Relaxed structures from a DFT study of these cases:
- W on Ga's site with added H near the interface of amorphous Al2O3 on amorphous InGa3Zn2O8
- W on Ga's site near the interface of amorphous Al2O3 on amorphous InGa3Zn2O8

They can include metastable forms and reference structures, such as a clean host or a free molecule. Learned potentials proposed many of the starting structures, and made any amorphous part.

A periodic cell (Al52Ga29HIn10O158WZn20, charge +3, net moment 1 μB), relaxed in r2SCAN:
271
Lattice="11 0 0 0 11 0 0 0 25.3497" pbc="T T T"
Ga 8.353 3.834 0.261
O 7.774 9.356 0.311
O 0.235 9.942 0.286
In 2.486 3.971 0.421
Zn 7.108 0.202 0.541
Zn 3.554 0.819 0.539
Ga 5.524 5.245 0.937
Ga 9.545 9.12 0.933
O 5.805 7.209 1.014
Ga 3.24 7.387 1.079
O 5.785 3.096 1.228
O 8.893 5.42 1.215
O 3.672 5.555 1.174
In 10.892 6.188 1.208
O 1.401 7.775 1.242
O 3.33 10.171 1.506
O 0.401 1.013 1.748
O 2.982 2.35 1.652
O 8.982 2.782 1.671
Zn 10.92 2.905 1.681
Zn 1.491 9.83 1.849
O 8.941 10.534 2.199
O 5.997 0.161 2.325
O 0.776 4.502 2.321
O 9.8 7.792 2.363
Ga 5.973 2.019 2.64
O 5.936 5.409 2.818
Zn 8.306 6.378 2.837
O 3.903 8.022 2.796
Ga 10.302 0.39 3.077
Ga 5.576 7.232 3.076
Ga 4.26 10.165 3.058
Zn 8.592 3.643 3.285
Ga 2.768 2.001 3.41
O 7.219 7.876 3.451
O 0.404 9.84 3.533
In 7.367 9.882 3.471
O 4.595 2.502 3.874
Zn 4.689 4.535 3.899
O 1.073 6.75 3.878
Ga 10.798 8.06 3.907
O 3 0.268 3.967
O 7.222 2.302 3.969
Ga 1.259 4.833 4.071
O 9.99 1.741 4.319
O 8.667 5.164 4.345
Zn 2.874 7.197 4.409
O 1.69 2.871 4.559
O 5.369 9.906 4.564
O 3.072 5.144 4.725
Zn 1.653 10.441 4.958
O 4.864 7.271 5.126
O 8.522 10.597 5.051
Ga 8.319 1.439 5.209
H 5.882 0.136 5.33
Ga 5.394 2.458 5.58
O 5.866 4.222 5.639
O 10.213 7.956 5.636
O 2.624 8.813 5.662
Zn 10.754 2.822 5.786
O 0.481 4.654 5.797
O 6.343 0.836 5.964
Ga 4.478 8.873 6.017
In 7.772 4.952 6.243
Zn 4.76 5.852 6.384
O 8.63 2.764 6.492
In 2.399 3.855 6.543
O 0.488 10.33 6.49
O 3.968 2.376 6.742
Zn 10.725 6.252 6.662
In 9.4 9.568 6.657
Ga 1.371 8.685 7.143
O 4.654 10.349 7.192
O 7.241 8.998 7.272
O 0.947 2.403 7.425
O 9.152 5.688 7.508
O 6.252 5.99 7.621
O 1.288 6.952 7.558
W 6.492 10.587 7.691
Zn 1.403 0.481 7.803
O 3.636 5.064 7.76
O 8.468 0.242 7.94
O 4.197 8.066 8.087
Ga 4.379 1.923 8.474
O 6.134 1.329 8.602
In 8.09 2.317 8.552
O 9.941 9.179 8.631
O 1.913 9.628 8.609
Zn 2.821 6.609 8.795
Ga 5.405 4.766 8.94
In 6.127 7.627 8.949
O 3.195 0.676 8.975
Ga 3.753 9.748 8.954
O 7.123 4.052 9.114
Ga 0.376 2.759 9.187
Zn 8.753 5.215 9.33
O 5.796 9.9 9.46
O 0.19 0.855 9.599
O 9.684 3.282 9.56
O 4.472 3.272 9.692
Ga 9.602 10.779 9.704
O 1.622 3.96 9.81
O 4.883 6.197 10.035
O 7.832 7.278 9.999
Ga 9.556 7.962 9.962
O 10.137 6.282 10.322
Zn 1.83 0.104 10.368
O 8.311 1 10.468
O 2.136 6.895 10.649
Zn 6.473 0.363 10.69
Ga 3.054 3.348 10.858
O 3.09 9.74 11.014
O 9.815 9.476 11.098
In 0.736 5.389 11.227
O 2.427 1.712 11.479
In 9.23 2.584 11.71
Ga 4.464 6.32 11.843
Zn 7.893 6.316 11.816
Ga 2.234 8.288 11.874
O 5.33 1.044 12.034
O 0.06 3.521 12.084
O 8.259 4.458 12.12
O 3.521 4.653 12.083
Zn 3.702 0.14 12.419
O 6.111 6.957 12.377
O 10.317 1.025 12.827
Ga 1.086 1.508 12.805
Ga 9.891 9.106 12.917
O 3.544 7.531 12.962
O 8.541 7.823 13.018
O 0.7 8.352 12.995
O 0.667 5.661 13.308
Ga 6.196 1.882 13.415
O 2.033 10.953 13.383
O 8.048 2.094 13.571
O 6.016 3.695 13.624
Ga 6.78 8.256 13.561
O 6.594 10.061 13.741
Zn 4.124 4.094 13.8
Al 7.862 4.095 13.813
Al 0.211 4.064 13.892
O 1.427 2.752 14.035
Al 0.755 7.084 14.289
O 9.747 10.026 14.493
Ga 9.471 0.933 14.606
O 9.557 3.995 14.582
O 7.531 5.613 14.77
Al 3.795 7.521 14.826
O 4.244 5.713 14.982
O 5.531 1.372 15.102
O 5.804 7.624 15.084
O 3.453 9.321 15.074
Al 2.072 10.456 15.084
O 2.15 6.835 15.27
O 10.386 7.293 15.341
Al 6.503 10.853 15.294
O 3.341 3.439 15.526
Al 5.913 5.795 15.611
Al 8.819 6.503 15.708
Al 1.544 2.509 15.815
O 0.876 4.308 15.802
O 8.08 0.405 15.9
O 10.589 1.908 15.89
Al 2.576 5.152 15.85
O 2.355 0.936 15.996
Al 10.012 8.993 16.003
O 0.771 9.638 16.007
O 8.311 8.216 16.081
Al 4.844 2.705 16.175
Al 9.854 3.567 16.379
O 5.878 4.132 16.459
O 5.805 9.818 16.508
Al 6.648 8.222 16.732
Al 4.139 9.376 16.725
O 9.058 5.196 16.923
O 8.167 2.888 16.966
O 4.124 7.66 17.005
O 6.742 6.38 17.175
Al 7.383 4.443 17.365
Al 8.049 1.226 17.475
O 2.662 5.312 17.598
O 4.403 1.955 17.662
O 1.654 2.577 17.738
Al 1.254 9.633 17.737
O 3.006 10.21 17.662
Al 2.784 1.032 17.898
O 10.273 9.131 18.047
Al 2.96 6.985 18.147
O 10.435 3.487 18.18
O 1.499 7.974 18.234
O 6.622 0.647 18.343
Al 1.306 4.341 18.359
O 1.008 0.218 18.548
O 9.452 0.814 18.472
Al 0.019 1.805 18.497
O 6.941 8.562 18.457
O 0.236 5.738 18.617
Al 9.565 5.078 18.941
Al 7.349 6.858 18.926
Al 10.857 7.452 18.942
O 7.596 4.807 19.09
O 9.099 6.889 19.064
Al 5.22 1.594 19.221
Al 9.529 10.237 19.319
Al 6.475 10.094 19.358
O 3.486 0.965 19.671
O 4.847 9.37 19.705
O 3.56 6.809 19.783
O 2.006 4.238 20.075
O 6.079 6.491 20.125
O 0.571 1.903 20.211
O 6.012 2.968 20.151
O 8.038 10.06 20.236
Al 1.08 0.149 20.437
Al 6.247 4.748 20.535
O 5.809 0.507 20.647
O 2.221 9.746 20.611
O 9.849 4.726 20.675
O 0.266 7.529 20.673
Al 4.996 7.849 20.678
O 10.536 10.308 20.732
Al 3.881 10.513 20.666
Al 3.025 5.514 20.835
Al 1.379 3.031 21.234
Al 6.635 1.879 21.483
O 4.468 4.693 21.491
Al 0.107 5.856 21.509
Al 1.812 8.15 21.538
O 6.293 8.59 21.753
O 1.854 6.242 21.928
O 3.673 8.116 21.945
Al 7.687 9.564 21.901
O 8.314 2.354 21.998
O 7.263 4.895 22.066
O 1.073 0.418 22.234
O 2.77 2.465 22.249
Al 8.959 4.214 22.154
O 0.455 3.949 22.389
O 3.992 10.924 22.496
Al 10.705 10.186 22.552
Al 4.196 3.413 22.688
O 9.182 9.062 22.722
O 9.887 6.038 22.79
O 7.195 0.066 22.909
O 5.689 2.474 22.873
Al 2.543 0.831 22.993
O 0.888 8.845 23.044
Al 8.507 1.345 23.474
Al 6.661 5.754 23.493
Al 9.321 7.48 23.54
Al 5.46 10.74 23.492
Al 4.246 7.909 23.562
O 5.125 6.442 23.789
O 10.028 0.494 23.857
O 9.292 3.801 23.974
Al 0.059 4.01 24.061
O 7.676 7.091 24.083
O 5.401 9.134 24.258
O 4.09 3.477 24.467
O 2.108 0.605 24.647
O 2.893 8.024 24.695
Al 5.784 2.618 24.763
Al 1.067 8.432 24.787
O 5.276 0.813 24.93
O 7.587 1.918 24.9
O 6.67 4.54 24.873
O 0.948 5.217 24.991
O 10.29 7.737 25.016
O 0.524 2.647 25.1
Al 6.62 8.13 25.086
Al 0.401 0.797 25.179

A periodic cell (Al52Ga29HIn10O158WZn20, charge +3, net moment 1 μB), relaxed in r2SCAN:
271
Lattice="11 0 0 0 11 0 0 0 25.3497" pbc="T T T"
Ga 8.346 3.778 0.25
O 7.757 9.358 0.303
O 0.196 9.942 0.286
In 2.5 3.965 0.4
Zn 7.056 0.193 0.512
Zn 3.546 0.804 0.537
Ga 9.513 9.107 0.934
Ga 5.54 5.247 0.958
O 5.832 7.189 1.023
O 3.678 5.538 1.146
Ga 3.202 7.352 1.071
O 5.799 3.1 1.231
O 8.87 5.356 1.245
In 10.858 6.177 1.199
O 1.368 7.765 1.241
O 3.276 10.146 1.479
Zn 10.971 2.954 1.612
O 0.434 1.046 1.679
O 3.001 2.35 1.655
O 9.047 2.735 1.666
Zn 1.444 9.803 1.854
O 8.887 10.522 2.244
O 5.951 0.175 2.263
O 0.784 4.525 2.325
O 9.775 7.767 2.341
Ga 5.957 2.008 2.641
O 5.926 5.409 2.841
Zn 8.268 6.379 2.844
O 3.857 7.969 2.767
Ga 10.27 0.496 2.925
Ga 4.167 10.117 3.044
Ga 5.549 7.232 3.122
Zn 8.575 3.673 3.224
Ga 2.78 1.993 3.415
O 7.208 7.888 3.44
In 7.224 9.905 3.444
O 0.301 9.858 3.518
O 2.917 0.243 3.934
O 7.28 2.264 3.903
O 4.612 2.455 3.912
O 1.051 6.749 3.915
Ga 10.761 8.044 3.891
Zn 4.737 4.494 3.958
Ga 1.266 4.825 4.081
O 8.656 5.152 4.34
O 9.998 1.593 4.394
Zn 2.865 7.18 4.408
O 5.312 9.795 4.443
O 1.677 2.856 4.553
O 3.081 5.117 4.721
H 9.419 10.424 4.677
Zn 1.564 10.439 4.942
O 4.85 7.247 5.101
O 8.546 10.5 5.094
Ga 8.305 1.527 5.271
Ga 5.44 2.37 5.615
O 10.099 7.91 5.588
O 2.628 8.835 5.612
O 5.899 4.165 5.662
Zn 10.774 2.814 5.804
O 0.512 4.643 5.817
Ga 4.493 8.897 5.969
O 6.646 1.041 6.149
In 7.791 4.965 6.268
Zn 4.777 5.846 6.371
O 8.789 2.844 6.514
In 2.434 3.827 6.541
O 0.42 10.245 6.491
Zn 10.752 6.248 6.644
O 4.004 2.351 6.769
In 9.369 9.376 6.834
Ga 1.452 8.68 7.123
O 4.7 10.412 7.103
O 7.192 9.031 7.224
O 0.985 2.372 7.439
O 9.148 5.805 7.508
O 1.314 6.957 7.54
O 6.259 6.034 7.603
W 6.532 10.685 7.604
Zn 1.335 0.449 7.796
O 3.656 5.061 7.75
O 8.559 0.222 7.971
O 4.2 8.104 7.991
Ga 4.417 1.945 8.511
In 8.131 2.307 8.547
O 1.974 9.683 8.546
O 6.154 1.29 8.717
Zn 2.855 6.622 8.789
O 9.988 9.14 8.752
Ga 5.419 4.8 8.914
In 6.131 7.683 8.921
Ga 3.826 9.81 8.878
O 3.265 0.688 9.029
O 7.142 4.059 9.001
Ga 0.396 2.753 9.198
Zn 8.774 5.233 9.309
O 5.802 9.874 9.415
O 0.207 0.848 9.618
O 9.705 3.3 9.552
O 4.506 3.31 9.709
O 1.639 3.961 9.809
Ga 9.604 10.789 9.751
O 4.867 6.241 10
O 7.814 7.251 10.004
Ga 9.526 7.953 10.078
Zn 1.876 0.127 10.364
O 10.123 6.271 10.385
O 8.318 1.024 10.483
O 2.143 6.904 10.645
Zn 6.456 0.355 10.653
Ga 3.072 3.355 10.861
O 3.073 9.741 11.029
In 0.756 5.388 11.233
O 9.746 9.497 11.166
O 2.436 1.731 11.495
In 9.231 2.585 11.722
Ga 4.442 6.344 11.818
Zn 7.862 6.288 11.825
Ga 2.22 8.302 11.877
O 5.335 1.022 12.033
O 0.056 3.528 12.085
O 8.229 4.436 12.124
O 3.519 4.672 12.077
Zn 3.708 0.118 12.422
O 6.091 6.951 12.378
O 10.318 1.034 12.847
Ga 1.091 1.505 12.812
O 3.53 7.535 12.965
O 8.531 7.795 13.039
O 0.685 8.349 13
Ga 9.871 9.095 12.965
O 0.684 5.657 13.317
Ga 6.191 1.866 13.412
O 2.033 10.955 13.392
O 8.042 2.091 13.589
O 6.002 3.677 13.633
Ga 6.768 8.248 13.562
Zn 4.12 4.104 13.794
Al 7.848 4.079 13.823
O 6.597 10.052 13.75
Al 0.205 4.065 13.891
O 1.416 2.754 14.042
Al 0.756 7.083 14.294
O 9.741 10.028 14.524
Ga 9.466 0.938 14.618
O 9.554 4.001 14.584
O 7.519 5.601 14.777
Al 3.79 7.521 14.824
O 4.235 5.714 14.985
O 5.523 1.363 15.102
O 5.798 7.62 15.088
O 3.453 9.322 15.077
Al 2.07 10.455 15.088
O 2.147 6.84 15.281
O 10.383 7.292 15.342
Al 6.5 10.85 15.298
O 3.334 3.44 15.524
Al 5.903 5.793 15.617
Al 8.815 6.498 15.697
Al 1.54 2.511 15.819
O 0.869 4.309 15.816
O 8.072 0.408 15.907
O 10.583 1.911 15.904
Al 2.572 5.153 15.851
O 2.347 0.936 16
Al 10.01 8.987 16.023
O 0.774 9.63 16.012
O 8.307 8.205 16.087
Al 4.838 2.703 16.168
Al 9.852 3.574 16.381
O 5.869 4.13 16.463
O 5.804 9.815 16.514
Al 6.644 8.217 16.735
Al 4.137 9.375 16.726
O 9.053 5.201 16.926
O 8.163 2.894 16.968
O 4.122 7.661 17.011
O 6.728 6.377 17.183
Al 7.375 4.448 17.364
Al 8.042 1.232 17.476
O 2.659 5.314 17.6
O 4.396 1.955 17.657
O 1.649 2.577 17.74
Al 1.258 9.632 17.739
O 3.006 10.21 17.665
Al 2.779 1.034 17.893
O 10.265 9.129 18.045
Al 2.957 6.986 18.148
O 10.429 3.491 18.183
O 1.494 7.974 18.244
O 6.616 0.65 18.342
Al 1.299 4.343 18.351
O 1.001 0.217 18.544
O 9.444 0.816 18.473
Al 0.013 1.806 18.489
O 6.94 8.563 18.459
O 0.231 5.739 18.624
Al 9.559 5.079 18.941
Al 7.344 6.859 18.927
Al 10.851 7.452 18.947
O 7.587 4.811 19.091
O 9.093 6.89 19.07
Al 5.213 1.595 19.214
Al 9.52 10.237 19.313
Al 6.47 10.097 19.353
O 3.48 0.965 19.668
O 4.843 9.37 19.702
O 3.56 6.813 19.784
O 6.002 2.973 20.142
O 2.008 4.239 20.065
O 6.08 6.501 20.137
O 0.564 1.902 20.207
O 8.032 10.061 20.235
Al 1.071 0.148 20.43
Al 6.24 4.753 20.531
O 5.807 0.511 20.643
O 2.211 9.744 20.606
O 9.837 4.723 20.676
O 0.256 7.526 20.68
Al 4.99 7.854 20.683
O 10.529 10.305 20.725
Al 3.87 10.509 20.656
Al 3.022 5.515 20.829
Al 1.384 3.03 21.219
Al 6.628 1.886 21.469
O 4.465 4.693 21.485
Al 0.106 5.844 21.507
Al 1.804 8.147 21.537
O 6.274 8.611 21.765
O 1.854 6.244 21.923
O 3.663 8.12 21.947
Al 7.681 9.567 21.899
O 8.307 2.351 21.986
Al 8.943 4.206 22.145
O 7.254 4.892 22.064
O 1.066 0.414 22.229
O 2.77 2.456 22.233
O 0.474 3.966 22.369
Al 10.697 10.179 22.54
O 3.988 10.917 22.481
Al 4.194 3.406 22.671
O 9.176 9.056 22.714
O 9.893 6.024 22.8
O 7.194 0.061 22.916
O 5.692 2.478 22.863
Al 2.543 0.825 22.977
O 0.876 8.844 23.044
Al 8.499 1.345 23.463
Al 6.652 5.746 23.495
Al 9.312 7.473 23.528
Al 5.453 10.725 23.474
Al 4.228 7.904 23.567
O 10.022 0.497 23.839
O 5.12 6.446 23.784
O 9.296 3.782 23.962
Al 0.06 4.031 24.034
O 7.67 7.085 24.076
O 5.381 9.132 24.269
O 4.085 3.463 24.449
O 2.111 0.586 24.63
O 2.866 8.002 24.692
Al 5.774 2.626 24.755
Al 1.044 8.424 24.786
O 5.263 0.816 24.906
O 7.584 1.924 24.896
O 6.665 4.528 24.867
O 0.553 2.653 25.047
O 0.94 5.218 24.996
O 10.269 7.727 25.011
Al 0.404 0.798 25.129
Al 6.606 8.117 25.082

A periodic cell (Al52Ga29HIn10O158WZn20, charge +4), relaxed in r2SCAN:
271
Lattice="11 0 0 0 11 0 0 0 25.3497" pbc="T T T"
Ga 8.385 3.874 0.157
In 2.475 3.886 0.273
O 7.8 9.326 0.27
O 0.299 9.97 0.269
Zn 3.573 0.86 0.531
Zn 7.201 0.205 0.584
O 5.939 7.064 0.849
Ga 5.532 5.081 0.91
Ga 9.581 9.15 0.936
Ga 3.182 7.232 1.025
O 3.694 5.44 1.052
O 8.931 5.467 1.089
O 5.793 3.097 1.179
In 10.921 6.213 1.266
O 1.414 7.79 1.266
O 8.979 2.787 1.521
O 3.417 10.178 1.497
Zn 10.956 2.968 1.559
O 0.36 1.075 1.653
O 3.004 2.385 1.656
Zn 1.567 9.885 1.806
O 8.925 10.574 2.119
O 6.096 0.338 2.348
O 0.646 4.53 2.434
O 9.865 7.849 2.455
Ga 6.078 2.19 2.69
Zn 8.348 6.385 2.732
Ga 5.675 7.241 2.724
O 3.931 7.779 2.675
O 5.986 5.385 2.782
Ga 10.278 0.457 3.015
Ga 4.389 10.469 2.966
Zn 8.901 3.558 3.217
O 7.242 7.875 3.344
Ga 2.897 2.147 3.438
In 7.421 9.893 3.502
O 0.475 9.955 3.479
O 4.701 2.645 3.947
Ga 10.98 8.163 3.906
O 3.128 0.405 3.976
O 1.135 6.763 3.985
O 9.949 1.941 4.119
O 7.265 2.492 4.071
Zn 4.817 4.704 4.074
Ga 1.191 4.831 4.16
O 8.924 5.178 4.155
Zn 3.013 7.09 4.3
O 5.426 9.8 4.303
O 1.731 2.86 4.603
O 3.072 5.087 4.763
Zn 1.674 10.647 4.929
O 8.767 10.711 4.861
Ga 8.364 1.497 5.21
O 4.786 7.232 5.268
O 2.659 8.954 5.49
Ga 5.567 2.491 5.644
Zn 0.075 2.449 5.729
Ga 4.543 8.979 5.675
O 6.029 4.338 5.792
O 10.793 8.321 5.813
O 0.474 4.565 5.888
In 8.11 4.721 5.961
O 0.301 0.307 6.136
O 6.627 1.027 6.213
O 8.843 2.775 6.51
In 2.53 3.962 6.572
Zn 5.153 5.995 6.633
In 9.68 9.926 6.622
O 4.087 2.409 6.784
Ga 1.451 8.322 6.774
O 7.501 9.307 6.755
Zn 10.826 6.021 6.998
O 4.901 10.081 7.139
O 8.993 5.915 7.364
O 1.57 6.671 7.496
O 1.183 2.543 7.559
H 7.33 6.839 7.605
W 6.616 10.558 7.605
Zn 1.347 0.536 7.727
O 3.899 5.088 7.844
O 6.381 6.894 7.812
O 8.511 0.367 7.97
O 1.62 9.574 8.103
Ga 4.331 1.756 8.473
In 8.025 2.378 8.498
O 9.812 9.278 8.624
O 6.083 1.23 8.748
O 6.999 4.168 8.743
O 3.097 0.5 8.938
Zn 2.901 6.528 8.943
O 4.113 8.13 8.96
Ga 0.307 2.9 9.142
Ga 5.253 4.53 9.097
Ga 3.184 9.62 9.073
Zn 8.716 5.33 9.238
O 6.548 9.834 9.363
O 0.07 0.965 9.536
O 9.6 3.453 9.482
Ga 9.499 10.835 9.708
O 4.337 3.051 9.783
In 6.032 7.707 9.753
O 1.576 4.034 9.888
O 10.463 6.393 9.903
Ga 9.602 7.998 9.929
O 7.993 7.057 10.12
O 4.913 5.906 10.22
Zn 1.621 0.342 10.424
O 8.294 1.125 10.48
Zn 6.45 0.456 10.635
Ga 2.942 3.346 10.947
O 2.291 6.834 10.864
O 2.66 9.798 10.973
O 9.749 9.498 11.109
In 0.643 5.425 11.259
O 2.355 1.711 11.583
In 9.181 2.608 11.731
Ga 4.105 6.365 11.834
O 5.263 0.97 12.02
Zn 7.772 6.332 11.984
O 5.902 7.372 12.046
Ga 2.085 8.348 12.002
O 10.96 3.567 12.091
O 8.149 4.474 12.129
O 3.372 4.624 12.189
Zn 3.616 0.164 12.46
O 10.255 1.007 12.842
Ga 1.019 1.424 12.927
Ga 9.761 9.135 12.937
O 0.543 8.329 13.03
O 3.439 7.629 13.065
O 8.381 7.877 13.064
O 0.565 5.674 13.33
Ga 6.138 1.789 13.429
O 1.99 10.886 13.443
Ga 6.611 8.387 13.515
O 7.987 2.063 13.575
O 5.953 3.62 13.599
Al 7.779 4.047 13.827
Zn 4.1 4.059 13.842
O 6.516 10.178 13.782
Al 0.13 4.062 13.907
O 1.352 2.751 14.048
Al 0.662 7.076 14.341
O 9.676 10.031 14.521
Ga 9.389 0.932 14.639
O 9.474 3.962 14.577
O 7.443 5.609 14.72
Al 3.725 7.532 14.913
O 4.18 5.713 14.98
O 5.745 7.628 15.032
O 5.457 1.375 15.139
O 3.415 9.33 15.142
Al 2.03 10.433 15.168
O 2.071 6.824 15.299
O 10.294 7.282 15.369
Al 6.433 10.877 15.378
O 3.267 3.434 15.548
Al 5.849 5.793 15.61
Al 8.717 6.504 15.714
Al 1.461 2.507 15.838
O 0.793 4.305 15.8
Al 2.501 5.137 15.85
O 8.026 0.398 15.942
O 10.527 1.905 15.894
O 2.282 0.943 16.015
Al 9.942 8.985 16.032
O 0.703 9.612 16.033
O 8.247 8.225 16.094
Al 4.769 2.704 16.206
Al 9.787 3.561 16.391
O 5.82 4.127 16.454
O 5.75 9.789 16.544
Al 6.606 8.212 16.748
Al 4.09 9.362 16.799
O 8.988 5.182 16.894
O 8.104 2.866 16.961
O 4.064 7.628 16.982
O 6.7 6.372 17.151
Al 7.337 4.42 17.359
Al 7.994 1.218 17.515
O 2.598 5.295 17.591
O 4.326 1.933 17.679
O 2.911 10.195 17.667
O 1.578 2.574 17.752
Al 1.169 9.605 17.776
Al 2.703 1.016 17.92
Al 2.903 6.959 18.145
O 10.226 9.115 18.077
O 10.35 3.475 18.208
O 6.564 0.604 18.342
O 1.439 7.939 18.253
Al 1.274 4.324 18.385
O 9.403 0.821 18.499
Al 10.959 1.806 18.538
O 6.907 8.521 18.474
O 0.943 0.215 18.559
O 0.191 5.694 18.688
Al 7.314 6.827 18.937
Al 9.519 5.039 19.01
Al 10.812 7.413 18.995
O 7.569 4.759 19.082
O 9.058 6.847 19.088
Al 5.155 1.53 19.214
Al 9.51 10.243 19.337
Al 6.432 10.04 19.388
O 4.776 9.32 19.628
O 3.418 0.913 19.683
O 3.557 6.774 19.749
O 2.033 4.201 20.048
O 6.002 2.876 20.124
O 6.039 6.422 20.101
O 0.541 1.901 20.239
O 8.02 10.065 20.227
Al 1.068 0.139 20.448
Al 6.196 4.674 20.502
O 5.732 0.412 20.624
Al 4.971 7.808 20.629
O 2.172 9.703 20.591
O 0.224 7.478 20.721
O 10.519 10.305 20.745
Al 3.844 10.438 20.67
O 9.784 4.719 20.777
Al 3.046 5.476 20.805
Al 1.43 3.002 21.228
Al 6.6 1.75 21.443
O 4.475 4.614 21.426
Al 1.8 8.121 21.543
Al 0.167 5.787 21.563
O 6.306 8.558 21.622
O 8.296 2.196 21.918
O 1.921 6.25 21.894
O 3.679 8.144 21.909
Al 7.703 9.493 21.875
O 7.235 4.791 22.01
Al 8.825 3.952 22.06
O 1.086 0.387 22.242
O 2.814 2.403 22.2
O 0.606 4.013 22.356
O 3.984 10.867 22.504
Al 4.231 3.347 22.639
Al 10.715 10.156 22.557
O 9.201 9.009 22.703
O 5.709 2.391 22.83
O 7.177 10.988 22.868
Al 2.561 0.807 22.988
O 10.237 6.031 23.05
O 0.893 8.823 23.053
Al 8.485 1.232 23.441
Al 6.669 5.702 23.424
Al 4.24 7.847 23.524
Al 5.452 10.684 23.503
O 5.121 6.376 23.629
Al 9.411 7.454 23.566
O 10.03 0.458 23.835
O 9.272 3.778 23.833
Al 0.003 4.301 23.955
O 7.723 7.039 23.951
O 5.431 9.053 24.196
O 4.127 3.4 24.41
O 2.122 0.691 24.65
Al 5.82 2.546 24.715
O 2.894 7.966 24.675
O 7.591 1.856 24.838
O 6.69 4.481 24.789
Al 1.079 8.434 24.799
O 5.288 0.763 24.928
O 0.513 2.774 24.983
Al 6.702 8.09 24.984
Al 0.398 0.865 25.129
O 0.999 5.29 25.053
O 10.287 7.784 25.081
